Relaxed structures from a DFT study of these cases:
- an O vacancy near the interface of amorphous Al2O3 on amorphous InGaZnO4
- an O vacancy with added F near the interface of amorphous Al2O3 on amorphous InGaZnO4

They can include metastable forms and reference structures, such as a clean host or a free molecule. Learned potentials proposed many of the starting structures, and made any amorphous part.

A periodic cell (Al52FGa20In20O158Zn20, charge -1), relaxed in r2SCAN:
271
Lattice="11 0 0 0 11 0 0 0 25.6374" pbc="T T T"
O 7.597 9.522 0.232
O 0.287 9.943 0.225
Ga 8.327 3.808 0.33
In 2.589 4.007 0.497
Zn 6.94 0.275 0.693
Zn 3.506 0.606 0.681
O 5.771 7.256 0.7
In 3.635 7.591 0.963
In 9.429 9.116 1.041
Ga 5.707 5.359 1.099
O 9 5.374 1.126
O 1.453 7.749 1.06
O 5.818 3.265 1.213
In 10.98 6.189 1.155
O 3.852 5.468 1.278
O 9.105 2.714 1.631
Zn 0.01 2.931 1.626
O 3.357 9.854 1.564
O 0.397 1.001 1.727
O 3.052 2.254 1.655
Zn 1.481 9.65 1.817
O 0.952 4.51 2.174
O 5.853 0.304 2.391
O 9.672 7.583 2.535
O 8.814 10.613 2.482
Ga 5.829 2.14 2.595
O 6.403 5.578 2.89
Zn 8.475 5.849 2.979
O 4.309 7.741 3.042
Ga 10.388 0.324 3.089
Ga 2.853 2.051 3.449
Zn 8.878 2.897 3.527
O 0.433 9.751 3.49
In 4.292 9.902 3.463
O 1.06 6.747 3.683
O 7.184 2.111 3.85
O 4.608 2.693 3.907
Zn 5.003 4.705 3.996
Ga 1.349 4.902 3.971
Ga 10.75 8.015 3.979
O 2.916 0.374 4.142
In 7.39 10.932 4.144
Zn 2.892 7.147 4.208
O 9.371 4.572 4.282
In 6.032 7.344 4.277
O 1.639 3.034 4.37
O 10.126 1.478 4.498
O 6.03 9.403 4.474
O 3.216 5.214 4.558
O 7.932 6.909 4.999
Zn 1.627 10.207 5.043
O 2.97 8.84 5.119
Ga 5.719 2.429 5.525
O 6.176 4.238 5.55
O 8.774 10.073 5.495
Zn 0.119 2.981 5.663
O 10.652 8.137 5.779
O 0.86 4.935 5.896
O 6.589 0.898 5.96
In 8.277 5.002 5.978
O 5.071 6.838 6.117
In 2.795 4.063 6.383
In 9.775 0.559 6.502
O 4.14 2.34 6.596
In 8.658 8.247 6.604
Zn 0.282 6.549 6.748
O 0.829 10.75 6.735
In 3.882 8.302 6.93
O 9.717 2.641 7.029
Zn 2.734 0.942 7.108
O 1.489 2.537 7.169
O 4.135 10.407 7.308
Zn 5.651 5.405 7.373
O 9.399 6.312 7.395
O 1.737 7.69 7.612
In 6.348 10.835 7.695
O 7.433 4.435 7.807
O 7.041 8.822 7.824
Ga 0.804 9.299 7.911
O 3.997 4.521 8.033
O 8.434 0.419 8.154
In 8.078 2.555 8.533
Ga 4.397 2.722 8.572
O 6.064 1.895 8.675
O 10.115 9.052 8.658
In 0.243 3.046 8.799
Zn 8.535 5.521 9.045
O 4.194 8.332 9.039
O 3.305 1.177 9.111
Ga 3.865 10.225 9.219
O 5.932 6.12 9.252
O 1.949 9.765 9.352
O 10.927 1.113 9.541
O 9.444 3.807 9.646
Zn 2.254 7.588 9.573
In 6.305 8.15 9.685
O 5.678 10.415 9.814
O 1.68 3.914 9.998
In 9.345 10.908 10.014
Zn 1.629 0.513 10.119
O 8.325 7.06 10.247
Ga 9.986 7.911 10.188
Ga 4.697 5.286 10.318
O 4.507 3.423 10.392
O 0.488 6.923 10.38
Zn 6.093 1.275 10.605
O 8.053 1.494 10.589
O 3.213 6.405 10.742
Ga 2.84 3.01 11.197
O 9.76 9.373 11.354
In 1.165 5.33 11.618
O 2.166 1.388 11.696
In 9.235 2.804 11.707
O 3.376 9.35 11.835
Ga 4.231 7.519 11.946
O 5.893 8.489 11.923
O 5.452 5.916 11.992
Zn 7.555 6.249 12.006
O 5.183 1.254 12.282
O 0.006 3.611 12.251
O 8.114 4.463 12.329
Zn 4.963 10.344 12.448
O 2.79 4.238 12.539
O 10.096 1.029 12.783
Ga 0.929 1.222 13.046
O 8.293 7.748 13.2
Ga 9.781 8.949 13.186
Ga 2.26 9.055 13.317
Zn 4.292 4.968 13.379
O 0.516 8.239 13.441
O 3.264 7.274 13.463
O 0.465 5.607 13.629
Ga 5.865 2.066 13.763
O 7.713 2.15 13.768
Ga 6.677 8.409 13.762
O 1.52 10.705 13.895
Al 7.829 3.997 14.003
O 6.25 10.17 14.043
Al 0.111 3.94 14.06
O 5.855 3.916 14.081
O 1.069 2.474 14.325
Al 0.565 6.95 14.695
O 9.457 9.896 14.709
In 9.28 1.048 14.815
O 9.479 3.657 14.784
O 7.557 5.515 14.921
O 3.132 9.19 15.045
O 5.702 7.54 15.13
O 4.122 5.625 15.332
Al 3.66 7.454 15.295
O 5.264 1.366 15.402
Al 5.854 5.324 15.604
Al 1.964 10.383 15.635
O 1.968 6.717 15.685
O 10.15 7.221 15.695
Al 6.2 10.86 15.671
O 3.074 3.342 15.874
O 0.679 4.226 16.037
Al 1.426 2.456 16.091
Al 2.458 5.003 16.073
Al 8.559 6.448 16.114
O 7.8 0.318 16.239
Al 9.782 8.946 16.245
O 2.275 0.931 16.333
O 8.086 8.185 16.442
O 0.515 9.592 16.357
O 10.588 1.829 16.45
Al 4.528 2.611 16.501
Al 9.857 3.521 16.638
O 5.743 3.886 16.755
O 5.607 9.676 16.803
Al 6.36 7.985 16.886
O 8.14 2.775 17.168
O 8.998 5.065 17.156
O 6.738 6.106 17.151
O 3.92 7.666 17.197
Al 7.289 4.256 17.553
O 2.776 10.087 17.734
Al 7.889 1.162 17.792
O 2.501 5.206 17.842
Al 4.285 9.278 17.878
O 4.196 1.87 18.049
O 1.548 2.552 18.069
Al 1.015 9.531 18.071
Al 2.596 0.956 18.206
Al 2.768 6.872 18.304
O 10.349 3.484 18.493
O 10.202 9.089 18.462
Al 10.905 1.766 18.643
O 1.366 7.89 18.605
O 6.447 0.766 18.739
O 9.359 0.833 18.71
Al 1.171 4.282 18.653
O 6.121 7.896 18.674
O 0.907 0.178 18.802
F 7.841 9.669 18.809
O 0.114 5.709 18.963
Al 7.146 6.526 19.119
Al 9.447 4.985 19.167
O 8.88 6.784 19.171
Al 10.617 7.413 19.193
O 7.46 4.647 19.279
Al 4.998 1.537 19.618
O 4.692 9.564 19.588
Al 9.322 10.328 19.642
O 3.629 6.758 19.85
Al 6.521 10.294 19.902
O 3.204 0.809 20.05
O 1.946 4.274 20.345
Al 5.183 7.856 20.416
O 0.475 1.91 20.451
O 6.089 6.292 20.548
O 5.929 2.818 20.567
Al 1.049 0.176 20.669
Al 6.119 4.578 20.931
O 9.694 4.696 20.939
O 2.049 9.631 20.87
O 8.032 10.907 20.854
O 5.509 0.406 21.019
Al 3.021 5.574 21.006
O 10.861 7.465 20.966
O 10.486 10.282 20.987
Al 3.781 10.268 21.063
O 6.612 8.877 21.159
Al 1.341 3.02 21.452
O 4.348 4.61 21.723
Al -0.001 5.768 21.731
Al 1.339 8.2 21.671
Al 6.673 1.622 21.848
O 4.113 8.484 21.819
O 1.817 6.45 21.986
Al 7.662 9.811 22.191
O 8.279 2.395 22.315
Al 8.851 4.202 22.428
O 7.171 4.816 22.419
O 0.997 0.433 22.499
O 2.677 2.467 22.536
O 0.484 4.048 22.601
Al 10.58 10.295 22.814
Al 4.145 3.352 22.946
O 3.832 10.921 22.859
O 9.074 9.152 23.021
O 9.81 5.961 23.088
O 6.99 0.169 23.186
O 5.617 2.382 23.18
O 0.669 8.852 23.24
Al 2.439 0.861 23.303
Al 4.217 8.027 23.494
O 5.029 6.521 23.697
Al 9.308 7.504 23.739
Al 6.572 5.808 23.754
Al 5.327 10.917 23.809
Al 8.687 1.754 23.917
O 10.005 0.584 24.185
O 9.339 3.591 24.237
O 7.612 7.204 24.192
Al 0.123 3.994 24.305
O 5.411 9.189 24.252
O 2.854 8.152 24.628
O 4.068 3.507 24.709
O 2.117 0.578 24.97
Al 1.064 8.435 24.963
Al 5.716 2.684 25.063
O 7.511 2.018 25.242
O 6.707 4.671 25.162
O 1.023 5.201 25.198
O 10.282 7.687 25.228
Al 6.587 8.265 25.189
O 5.191 0.863 25.318
O 0.591 2.631 25.333
Al 0.423 0.788 25.496

A periodic cell (Al52FGa20In20O158Zn20, charge -1), relaxed in r2SCAN:
271
Lattice="11 0 0 0 11 0 0 0 25.6374" pbc="T T T"
O 7.587 9.48 0.234
O 0.273 9.911 0.257
Ga 8.31 3.75 0.357
In 2.583 3.953 0.514
Zn 6.932 0.229 0.699
Zn 3.539 0.524 0.704
O 5.756 7.218 0.748
Ga 5.711 5.315 1.125
O 9.011 5.314 1.129
In 10.978 6.128 1.14
In 3.605 7.523 1.087
O 1.406 7.71 1.131
In 9.417 9.07 1.069
O 5.864 3.192 1.215
O 3.856 5.399 1.329
O 3.079 2.19 1.644
O 9.088 2.644 1.637
Zn 10.994 2.878 1.634
O 3.364 9.789 1.607
O 0.415 0.957 1.75
Zn 1.486 9.626 1.844
O 0.955 4.456 2.163
O 5.833 0.256 2.36
O 9.682 7.522 2.539
O 8.84 10.546 2.543
Ga 5.85 2.077 2.609
O 6.431 5.528 2.902
Zn 8.493 5.793 2.984
Ga 10.414 0.286 3.132
O 4.347 7.692 3.106
Ga 2.883 2.005 3.443
O 0.447 9.704 3.505
In 4.343 9.868 3.49
Zn 8.893 2.827 3.552
O 1.118 6.698 3.692
O 7.2 2.034 3.864
O 4.633 2.655 3.906
Zn 5.034 4.665 4.016
Ga 1.37 4.853 3.958
Ga 10.789 7.947 3.963
O 2.954 0.336 4.151
In 7.479 10.898 4.244
O 1.655 2.984 4.346
O 9.376 4.518 4.273
Zn 2.932 7.1 4.295
In 6.092 7.312 4.305
O 10.127 1.429 4.541
O 6.1 9.376 4.471
O 3.238 5.161 4.559
O 7.981 6.886 5.032
Zn 1.655 10.154 5.024
O 3.026 8.818 5.143
Ga 5.738 2.379 5.536
Zn 0.118 2.904 5.638
O 6.209 4.183 5.559
O 8.832 10.089 5.651
O 10.712 8.086 5.756
O 0.858 4.875 5.87
O 6.629 0.872 6.011
In 8.307 4.968 5.983
O 5.095 6.788 6.118
In 2.794 4.016 6.358
O 4.133 2.297 6.566
In 9.853 0.511 6.739
Zn 0.334 6.502 6.73
In 8.748 8.222 6.672
O 0.921 10.714 6.729
O 9.709 2.627 7.049
In 3.956 8.277 6.95
Zn 2.752 0.886 7.073
O 1.491 2.507 7.152
O 4.199 10.371 7.329
Zn 5.661 5.368 7.388
O 9.457 6.242 7.384
O 1.826 7.62 7.585
O 7.441 4.444 7.822
O 7.036 8.778 7.815
In 6.413 10.811 7.754
Ga 0.871 9.221 7.852
O 3.99 4.489 8.008
O 8.447 0.402 8.356
In 8.068 2.565 8.537
Ga 4.377 2.701 8.53
O 10.16 8.899 8.458
O 6.047 1.893 8.625
In 0.262 3.067 8.772
Zn 8.566 5.528 9.031
O 3.314 1.157 9.078
O 4.219 8.304 9.073
Ga 3.88 10.198 9.226
O 10.941 1.051 9.298
O 5.922 6.091 9.276
O 1.964 9.729 9.328
O 9.483 3.841 9.643
Zn 2.27 7.565 9.566
In 6.324 8.13 9.676
O 5.667 10.422 9.876
Zn 1.622 0.529 10
O 1.704 3.901 9.998
Ga 9.999 7.931 10.058
O 8.332 7.079 10.209
Ga 4.704 5.261 10.348
O 0.489 6.926 10.349
In 9.385 0.198 10.367
O 4.524 3.394 10.379
Zn 6.014 1.371 10.558
O 7.942 1.73 10.621
O 3.198 6.37 10.763
Ga 2.866 3.001 11.202
O 9.764 9.363 11.245
O 2.16 1.371 11.616
In 1.212 5.337 11.587
In 9.177 3.016 11.704
O 3.4 9.329 11.805
O 5.909 8.453 11.932
O 5.433 5.9 12.02
Zn 7.526 6.361 11.979
Ga 4.235 7.489 11.957
O 0.031 3.616 12.243
O 10.092 1.003 12.335
O 5.173 1.249 12.258
Zn 5.017 10.332 12.323
O 8.124 4.634 12.422
O 2.825 4.199 12.576
Ga 0.864 1.207 12.892
Ga 9.795 8.964 13.06
O 8.285 7.821 13.192
Ga 2.28 9.072 13.277
O 0.528 8.265 13.373
Zn 4.353 4.904 13.454
O 3.272 7.314 13.486
O 0.507 5.62 13.575
Ga 5.941 2.049 13.689
O 7.808 2.203 13.688
Ga 6.661 8.446 13.78
O 1.476 10.715 13.801
Al 0.098 3.967 14.04
O 6.231 10.21 14.024
O 5.896 3.854 14.064
Al 7.774 4.096 14.071
O 0.768 2.311 14.32
O 9.488 10.07 14.501
Al 0.581 6.971 14.619
In 9.305 1.215 14.836
O 9.457 3.761 14.777
O 7.495 5.579 15.056
O 3.029 9.202 15.082
O 5.682 7.657 15.19
O 5.273 1.424 15.338
Al 3.647 7.482 15.31
O 4.149 5.665 15.387
O 10.113 7.322 15.506
Al 1.843 10.42 15.548
Al 6.162 10.918 15.638
O 1.948 6.729 15.67
O 3.022 3.344 15.782
O 0.685 4.232 15.901
Al 5.871 5.524 15.883
Al 9.751 9.04 15.95
Al 1.36 2.461 16.062
Al 2.422 5.012 16.052
O 7.781 0.419 16.16
Al 8.582 6.524 16.157
O 2.192 0.928 16.286
O 0.386 9.693 16.346
Al 4.494 2.641 16.415
O 8.133 8.348 16.361
O 10.56 1.903 16.538
Al 9.854 3.699 16.634
O 5.626 3.99 16.843
O 5.472 9.774 16.797
Al 6.451 8.209 16.922
O 8.259 2.898 17.043
O 9.277 5.324 17.218
O 6.685 6.409 17.259
O 3.884 7.651 17.282
Al 7.903 1.212 17.761
O 2.359 5.207 17.83
O 2.667 10.11 17.775
O 4.166 1.763 17.904
Al 6.953 3.625 17.942
Al 4.147 9.289 17.856
O 1.547 2.575 18.04
Al 0.9 9.574 18.064
Al 2.538 0.978 18.157
Al 2.639 6.865 18.31
F 7.119 10.677 18.445
O 6.546 2.038 18.545
O 10.403 3.591 18.491
O 1.229 7.888 18.481
Al 10.867 1.823 18.597
O 10.14 9.157 18.611
O 6.543 8.308 18.746
O 0.831 0.217 18.809
O 9.302 0.909 18.807
Al 1.169 4.252 18.795
Al 9.41 5.043 19.138
Al 7.123 6.615 19.067
O 7.38 4.704 19.264
O 8.881 6.817 19.286
Al 10.587 7.501 19.316
O 0.192 5.729 19.441
Al 5.035 1.704 19.494
O 4.499 9.338 19.657
Al 9.415 10.367 19.679
O 3.409 6.708 19.904
Al 6.409 9.764 19.852
O 3.249 0.929 19.974
O 0.454 1.954 20.411
O 2.048 4.11 20.383
O 5.905 6.35 20.385
O 5.726 0.408 20.597
O 8.014 9.958 20.577
Al 0.953 0.238 20.697
O 5.694 2.927 20.721
Al 4.778 7.727 20.718
O 2.007 9.738 20.838
O 9.547 4.663 20.897
Al 3.681 10.459 20.888
Al 6.032 4.678 20.971
O 10.919 7.688 21.045
Al 2.885 5.5 21.093
O 10.39 10.502 21.108
Al 1.32 2.946 21.518
Al 10.886 5.849 21.515
O 6.109 8.766 21.504
Al 6.557 1.663 21.831
Al 1.552 8.184 21.776
O 4.304 4.742 21.854
O 1.632 6.296 22.021
O 3.545 8.135 22.018
Al 7.557 9.555 22.201
O 8.214 2.345 22.286
Al 8.847 4.207 22.42
O 7.135 4.854 22.409
O 1.026 0.505 22.516
O 2.708 2.467 22.584
O 0.325 3.88 22.585
O 3.909 10.928 22.68
Al 10.587 10.283 22.869
O 6.916 0.08 22.951
Al 4.155 3.382 22.977
O 9.756 5.948 22.99
O 9.05 9.1 23.057
O 5.585 2.342 23.208
Al 2.499 0.836 23.3
O 0.757 8.91 23.298
Al 4.141 7.93 23.643
Al 9.312 7.455 23.745
Al 6.596 5.775 23.814
O 5.064 6.501 23.79
Al 5.335 10.839 23.753
Al 8.716 1.76 23.898
O 10.008 0.557 24.192
O 9.301 3.558 24.248
O 7.616 7.18 24.233
Al 0.114 3.919 24.293
O 5.359 9.141 24.273
O 4.09 3.49 24.747
O 2.829 8.076 24.777
O 2.163 0.496 24.958
Al 1.047 8.409 25.018
Al 5.706 2.605 25.079
O 7.502 1.925 25.205
O 6.727 4.632 25.192
O 1.017 5.131 25.182
O 10.294 7.641 25.223
Al 6.555 8.219 25.222
O 5.181 0.782 25.262
O 0.593 2.568 25.342
Al 0.456 0.74 25.507

A periodic cell (Al52FGa20In20O158Zn20, charge -1), relaxed in HSE06:
271
Lattice="11 0 0 0 11 0 0 0 25.6374" pbc="T T T"
O 7.584 9.46 0.234
O 0.248 9.898 0.247
Ga 8.308 3.745 0.336
In 2.596 3.956 0.503
Zn 6.884 0.197 0.666
Zn 3.531 0.523 0.691
O 5.737 7.223 0.715
Ga 5.704 5.327 1.111
O 9.024 5.307 1.094
In 10.982 6.114 1.112
In 3.602 7.532 1.066
O 1.402 7.696 1.106
In 9.405 9.052 1.068
O 5.858 3.19 1.206
O 3.851 5.411 1.297
O 3.057 2.197 1.632
O 9.08 2.667 1.635
Zn 10.991 2.872 1.601
O 3.347 9.778 1.591
O 0.392 0.945 1.728
Zn 1.47 9.618 1.823
O 0.946 4.455 2.16
O 5.772 0.262 2.301
O 9.691 7.506 2.522
Ga 5.849 2.062 2.591
O 8.845 10.507 2.57
O 6.421 5.553 2.887
Zn 8.486 5.77 2.941
Ga 10.413 0.276 3.122
O 4.356 7.702 3.086
Ga 2.892 2 3.433
O 0.451 9.697 3.495
In 4.344 9.873 3.454
Zn 8.879 2.806 3.555
O 1.136 6.697 3.686
O 7.193 1.976 3.845
O 4.643 2.642 3.894
Ga 1.393 4.852 3.944
Ga 10.8 7.936 3.94
Zn 5.051 4.652 4.015
O 2.954 0.324 4.119
O 1.678 2.984 4.344
O 9.309 4.517 4.269
Zn 2.949 7.098 4.277
In 6.083 7.335 4.305
In 7.503 10.884 4.272
O 6.105 9.394 4.412
O 10.134 1.425 4.525
O 3.252 5.155 4.553
Zn 1.664 10.139 5.015
O 7.948 6.915 5.06
O 3.041 8.813 5.138
Ga 5.738 2.361 5.532
O 6.216 4.161 5.547
Zn 0.13 2.895 5.641
O 10.696 8.073 5.727
O 8.833 10.096 5.692
O 0.869 4.87 5.847
O 6.644 0.872 6.027
In 8.274 5.003 5.969
O 5.1 6.806 6.118
In 2.798 3.998 6.336
O 4.14 2.286 6.559
Zn 0.338 6.503 6.705
In 8.76 8.219 6.678
O 0.926 10.703 6.729
In 9.866 0.499 6.764
In 3.949 8.281 6.944
Zn 2.763 0.891 7.082
O 9.738 2.589 7.069
O 1.5 2.514 7.159
O 4.222 10.367 7.314
Zn 5.651 5.375 7.401
O 9.459 6.244 7.365
O 1.829 7.63 7.586
O 7.453 4.446 7.808
O 7.072 8.791 7.842
In 6.448 10.815 7.768
Ga 0.888 9.229 7.872
O 3.988 4.472 7.971
O 8.47 0.414 8.383
In 8.082 2.571 8.537
Ga 4.392 2.707 8.53
O 10.184 8.888 8.467
O 6.066 1.909 8.639
In 0.272 3.042 8.783
Zn 8.595 5.526 9.015
O 3.334 1.157 9.073
O 4.236 8.31 9.053
Ga 3.907 10.203 9.194
O 10.973 1.044 9.341
O 5.916 6.091 9.292
O 1.997 9.735 9.329
O 9.493 3.829 9.635
Zn 2.28 7.565 9.569
In 6.321 8.123 9.671
O 5.679 10.422 9.857
Zn 1.661 0.522 10.031
O 1.678 3.91 10.013
Ga 10.005 7.942 10.074
O 8.347 7.071 10.211
In 9.411 0.218 10.4
O 4.503 3.416 10.369
Ga 4.714 5.273 10.39
O 0.496 6.941 10.38
Zn 6.046 1.353 10.564
O 7.972 1.736 10.636
O 3.217 6.395 10.776
Ga 2.854 3.024 11.202
O 9.759 9.373 11.261
O 2.164 1.393 11.64
In 1.206 5.348 11.605
In 9.186 3.032 11.711
O 5.902 8.46 11.935
O 3.392 9.331 11.856
O 5.439 5.912 12.044
Zn 7.543 6.359 11.988
Ga 4.233 7.503 11.983
O 5.211 1.25 12.269
O 0.015 3.654 12.257
O 10.111 1.024 12.363
O 8.114 4.621 12.436
Zn 4.997 10.342 12.362
O 2.834 4.231 12.56
Ga 0.881 1.208 12.928
Ga 9.791 8.963 13.077
O 8.275 7.832 13.199
Ga 2.273 9.065 13.318
O 0.52 8.267 13.408
Zn 4.353 4.913 13.473
O 3.278 7.314 13.514
O 0.529 5.624 13.598
Ga 5.945 2.051 13.714
O 7.808 2.202 13.724
Ga 6.651 8.447 13.786
O 1.477 10.713 13.837
O 6.218 10.204 14.047
O 5.897 3.853 14.082
Al 0.101 3.976 14.055
Al 7.777 4.091 14.087
O 0.815 2.347 14.321
O 9.486 10.068 14.52
Al 0.58 6.968 14.648
O 9.463 3.769 14.789
In 9.282 1.204 14.861
O 7.493 5.572 15.072
O 3.018 9.192 15.112
O 5.685 7.657 15.202
Al 3.645 7.473 15.332
O 5.265 1.422 15.354
O 4.151 5.662 15.408
O 10.104 7.31 15.523
Al 1.839 10.411 15.587
O 1.948 6.723 15.697
Al 6.149 10.915 15.656
O 3.023 3.345 15.809
O 0.683 4.232 15.927
Al 5.872 5.51 15.894
Al 9.748 9.026 15.958
Al 1.36 2.463 16.071
Al 2.419 5.008 16.075
O 7.766 0.418 16.172
Al 8.571 6.516 16.181
O 2.184 0.928 16.305
Al 4.49 2.637 16.438
O 8.133 8.341 16.38
O 0.376 9.678 16.369
O 10.553 1.898 16.52
Al 9.854 3.694 16.64
O 5.465 9.768 16.811
O 5.627 3.982 16.857
Al 6.444 8.2 16.928
O 8.261 2.888 17.056
O 9.27 5.311 17.232
O 6.689 6.403 17.265
O 3.88 7.645 17.297
Al 7.899 1.207 17.77
O 2.355 5.203 17.849
O 2.655 10.1 17.775
O 4.156 1.759 17.923
Al 4.139 9.283 17.861
O 1.536 2.566 18.049
Al 6.954 3.617 17.951
Al 0.892 9.56 18.085
Al 2.531 0.97 18.169
Al 2.635 6.86 18.32
F 7.123 10.666 18.45
O 6.54 2.03 18.545
O 10.398 3.581 18.497
O 1.225 7.875 18.505
Al 10.865 1.817 18.602
O 10.143 9.142 18.634
O 0.825 0.211 18.816
O 9.303 0.898 18.804
Al 1.159 4.245 18.799
O 6.521 8.296 18.754
Al 9.403 5.035 19.145
Al 7.119 6.607 19.073
O 7.37 4.698 19.271
O 8.874 6.806 19.289
Al 10.58 7.485 19.334
Al 5.033 1.686 19.502
O 0.182 5.714 19.453
O 4.49 9.338 19.66
Al 9.408 10.358 19.68
O 3.416 6.703 19.908
Al 6.403 9.761 19.857
O 3.253 0.894 19.98
O 0.455 1.949 20.415
O 2.049 4.106 20.379
O 5.905 6.345 20.393
O 5.758 0.414 20.595
O 8.014 9.927 20.57
Al 0.932 0.233 20.701
O 5.682 2.924 20.718
Al 4.782 7.725 20.713
O 1.964 9.718 20.827
O 9.536 4.651 20.903
Al 3.634 10.41 20.896
Al 6.02 4.673 20.972
Al 2.884 5.495 21.09
O 10.899 7.661 21.062
O 10.369 10.51 21.114
Al 1.326 2.944 21.512
Al 10.887 5.817 21.527
O 6.101 8.77 21.503
Al 6.556 1.66 21.814
Al 1.529 8.17 21.773
O 4.296 4.731 21.855
O 1.637 6.299 22.014
O 3.539 8.17 21.999
Al 7.553 9.551 22.195
O 8.201 2.346 22.276
Al 8.822 4.207 22.42
O 7.116 4.848 22.412
O 1.017 0.49 22.513
O 2.7 2.455 22.583
O 0.348 3.906 22.57
O 3.893 10.92 22.667
O 6.927 0.08 22.944
Al 10.573 10.273 22.868
Al 4.153 3.361 22.963
O 9.746 5.931 22.994
O 9.042 9.09 23.051
O 5.573 2.313 23.196
Al 2.487 0.825 23.294
O 0.742 8.901 23.293
Al 4.136 7.958 23.626
Al 9.309 7.446 23.735
Al 5.333 10.859 23.72
Al 6.581 5.782 23.807
O 5.066 6.534 23.758
Al 8.699 1.75 23.88
O 9.989 0.547 24.175
O 9.297 3.547 24.225
O 7.611 7.179 24.216
Al 0.11 3.904 24.274
O 5.359 9.162 24.256
O 4.093 3.486 24.73
O 2.825 8.084 24.763
O 2.146 0.484 24.949
Al 1.037 8.405 25.009
Al 5.701 2.599 25.07
O 5.167 0.782 25.236
O 7.494 1.931 25.191
O 6.719 4.644 25.19
O 1.021 5.094 25.18
O 10.288 7.631 25.212
Al 6.545 8.219 25.194
O 0.567 2.547 25.315
Al 0.437 0.728 25.49
